Relaxed surfaces of Hf2NaAu3O6 (C2/m)

Miller indices refer to the conventional cell with roughly a = 5.7 Å, b = 9.9 Å, c = 6.5 Å, beta = 107.4°. A slab's termination, or an adsorbate's site, needn't be the most stable one. Unless it was free, the lattice is the bulk crystal's, which may come from another functional.

A (100) slab (12 Au, 8 Hf, 4 Na and 24 O atoms), relaxed in r2SCAN:
48
Lattice="6.4749 0 0 0 9.9057 0 0 0 24.6269" pbc="T T F"
O 1.375 1.921 7.51
O 1.375 7.984 7.51
Na 0.262 0 7.957
O 5.581 4.953 8.046
Au 3.26 1.923 8.247
O 1.567 4.953 8.235
Au 3.578 4.953 8.192
Au 3.26 7.983 8.247
Hf 0.367 3.3 8.409
Hf 0.367 6.605 8.409
O 5.232 1.977 8.85
O 5.232 7.929 8.85
O 0.462 3.136 10.4
O 0.462 6.77 10.4
O 0.25 0 10.543
Au 2.254 0 10.918
Hf 5.465 1.647 10.873
Hf 5.465 8.259 10.873
Na 5.552 4.953 10.979
Au 2.395 3.21 11.065
Au 2.395 6.696 11.065
O 4.273 0 11.277
O 4.312 3.157 11.727
O 4.312 6.749 11.727
O 6.09 1.796 12.9
O 6.09 8.11 12.9
O 6.13 4.953 13.349
Na 4.851 0 13.647
Au 1.533 1.743 13.562
Au 1.533 8.163 13.562
Au 1.673 4.953 13.709
Hf 4.938 3.306 13.754
Hf 4.938 6.6 13.754
O 3.677 4.953 14.084
O 3.466 1.817 14.227
O 3.466 8.089 14.227
O 5.171 2.976 15.777
O 5.171 6.93 15.777
Hf 3.56 1.652 16.218
Hf 3.56 8.253 16.218
Au 0.35 0 16.435
O 2.36 0 16.392
Au 0.668 3.03 16.38
Au 0.668 6.876 16.38
O 4.822 0 16.581
Na 3.666 4.953 16.67
O 2.552 3.032 17.117
O 2.552 6.874 17.117

A (110) slab (18 Au, 12 Hf, 6 Na and 36 O atoms), relaxed in r2SCAN:
72
Lattice="7.9791 0 0 1.1514 9.1832 0 0 0 29.3692" pbc="T T F"
Na 1.142 0.433 7.527
O 3.643 7.523 7.716
O 7.648 2.18 7.922
Au 5.396 8.28 8.424
Au 1.131 3.443 8.516
O 2.65 4.716 9.03
O 5.964 0.055 9.071
Hf 6.229 2.121 9.261
Hf 2.737 6.774 9.26
O 5.663 4.068 9.645
O 2.167 8.746 9.781
Au 7.191 5.372 9.869
O 8.737 6.681 10.012
Au 2.591 0.838 10.082
O 4.206 2.074 10.117
Hf 3.814 4.012 10.591
Hf 8.284 8.574 10.642
O 7.091 1.529 10.929
O 3.728 6.157 10.87
Au 0.66 2.724 11.538
Au 5.248 7.322 11.513
O 2.301 3.816 12.036
O 6.828 8.42 12.108
Na 5.192 1.512 12.31
Na 1.793 6.089 12.283
O 4.794 3.833 12.487
O 1.356 8.395 12.512
Au 1.825 0.307 13.141
Au 6.409 4.914 13.121
O 3.364 1.498 13.806
O 7.94 6.103 13.779
Hf 3.283 3.618 13.89
Hf 7.848 8.221 13.934
O 6.297 1.008 14.414
O 2.89 5.594 14.372
Au 7.866 2.283 14.685
Au 4.452 6.874 14.685
O 1.457 3.558 14.955
O 6.015 8.155 14.997
Hf 1.057 5.528 15.435
Hf 4.471 0.948 15.479
O 4.39 3.068 15.563
O 0.965 7.646 15.59
Au 5.928 4.259 16.228
Au 2.496 8.835 16.248
O 2.96 0.733 16.882
O 7.549 5.353 16.858
Na 2.562 3.053 17.059
Na 7.112 7.66 17.087
O 5.453 0.749 17.333
O 2.077 5.328 17.261
Au 7.093 1.841 17.831
Au 3.657 6.427 17.856
O 0.663 3.037 18.44
O 5.177 7.592 18.499
Hf 8.601 5.175 18.727
Hf 3.939 0.554 18.778
O 3.548 2.492 19.252
Au 5.162 3.727 19.287
O 8.147 7.068 19.357
Au 1.714 8.377 19.5
O 6.738 5.003 19.588
O 2.09 0.498 19.724
Hf 1.524 2.445 20.108
Hf 6.168 6.975 20.109
O 1.79 4.511 20.298
O 6.255 9.033 20.34
Au 6.623 1.123 20.853
Au 3.509 5.469 20.945
O 8.085 2.386 21.447
O 5.262 6.226 21.654
Na 6.611 4.133 21.842

A (13-1) slab (12 Au, 8 Hf, 4 Na and 24 O atoms), relaxed in r2SCAN with the first 24 atoms held:
48
Lattice="7.2636 0 0 2.7554 8.8354 0 0 0 24.6351" pbc="T T F"
O 5.425 2.552 10.246
O 3.72 5.854 10.234
O 9.683 8.655 10.561
Au 3.632 1.783 10.85
Hf 7.264 1.851 10.95
Au 2.129 4.796 10.95
Na 5.761 4.796 10.95
Hf 4.258 7.741 10.951
Au 7.89 7.809 11.051
O 1.838 0.937 11.34
O 7.802 3.738 11.666
O 6.097 7.04 11.654
O 6.725 1.815 12.969
O 3.922 7.348 12.981
O 5.425 4.616 13.295
Au 2.129 6.579 13.584
Na 1.503 0.757 13.685
Au 5.135 0.757 13.685
Hf 7.264 3.702 13.685
Hf 5.761 6.647 13.684
Au 3.632 3.77 13.785
O 7.599 5.733 14.074
O 1.838 3 14.389
O 6.299 8.534 14.401
O 5.172 1.15 7.438
O 2.547 6.491 7.44
Au 7.953 5.727 7.788
O 6.077 4.916 8.035
Na 9.73 8.695 8
O 3.82 3.831 8.069
Au 3.666 0.032 8.218
Hf 5.59 2.837 8.269
Hf 4.156 5.853 8.27
Au 2.035 2.996 8.471
O 7.498 2.195 8.89
O 4.865 7.719 8.937
O 7.029 3.358 15.746
O 5.154 6.669 15.698
Au 5.229 2.557 16.164
Hf 1.674 2.716 16.366
Au 3.597 5.52 16.417
Hf 5.863 8.535 16.365
O 1.187 0.637 16.6
O 3.444 1.721 16.566
Na 7.553 5.694 16.635
Au 9.33 8.661 16.847
O 2.092 4.402 17.197
O 7.472 7.897 17.195

A (11-1) slab (18 Au, 12 Hf, 6 Na and 36 O atoms), relaxed in r2SCAN:
72
Lattice="7.2636 0 0 -3.0055 11.0416 0 0 0 28.128" pbc="T T F"
Na 5.394 5.416 7.662
O 4.25 8.053 7.873
O 5.389 3.163 8.072
Au 2.55 5.166 8.468
O 0.326 4.78 8.58
Au 2.382 7.92 8.605
O -0.946 10.346 8.66
Au 3.611 2.73 8.834
Hf -1.547 8.511 9.067
Hf -0.312 2.921 9.219
O 0.445 7.768 9.364
O 1.741 2.327 9.524
O 6.897 0.922 9.718
O -1.7 6.482 9.829
Hf 1.566 0.375 10.223
Hf 0.195 5.928 10.288
Au 5.099 0.533 10.525
Au 3.8 6.033 10.705
O -2.01 9.403 10.805
O -0.462 3.946 10.914
O 3.315 0.144 11.377
O 1.932 5.664 11.45
Na 1.588 3.337 11.845
Na 0.071 8.891 11.867
Au 3.669 8.855 11.937
Au 5.187 3.351 12.004
O 1.141 1.051 12.303
O -0.292 6.599 12.297
O 3.531 2.751 13.007
O 2.059 8.299 13.03
Au 6.628 0.693 13.239
Hf 2.882 0.756 13.345
Au 5.178 6.234 13.259
Hf 1.432 6.307 13.386
O 1.155 4.352 14.026
O -0.313 9.86 14.035
O 4.821 0.238 14.093
O 3.353 5.746 14.102
Hf 3.076 3.791 14.742
Hf 1.627 9.342 14.783
Au -0.67 3.864 14.869
Au -2.12 9.405 14.889
O 2.45 1.799 15.098
O 0.977 7.347 15.121
O 4.8 3.499 15.831
O 3.367 9.047 15.825
Au -0.679 6.747 16.124
Au 0.839 1.243 16.191
Na 4.437 1.207 16.261
Na 2.92 6.761 16.283
O 2.576 4.434 16.678
O 1.193 9.954 16.751
O 4.97 6.152 17.214
O 6.518 0.695 17.323
Au 0.708 4.065 17.423
Au -0.591 9.564 17.603
Hf 4.313 4.169 17.84
Hf 2.942 9.722 17.905
O 6.208 3.616 18.299
O -2.389 9.176 18.41
O 2.767 7.771 18.604
O 4.063 2.33 18.764
Hf 4.82 7.177 18.909
Hf 6.056 1.587 19.061
Au 0.897 7.368 19.294
Au 2.126 2.178 19.523
O 4.182 5.318 19.548
O 2.449 10.794 19.468
Au 1.958 4.932 19.66
O -0.881 6.935 20.056
O 0.259 2.045 20.255
Na -0.886 4.682 20.466
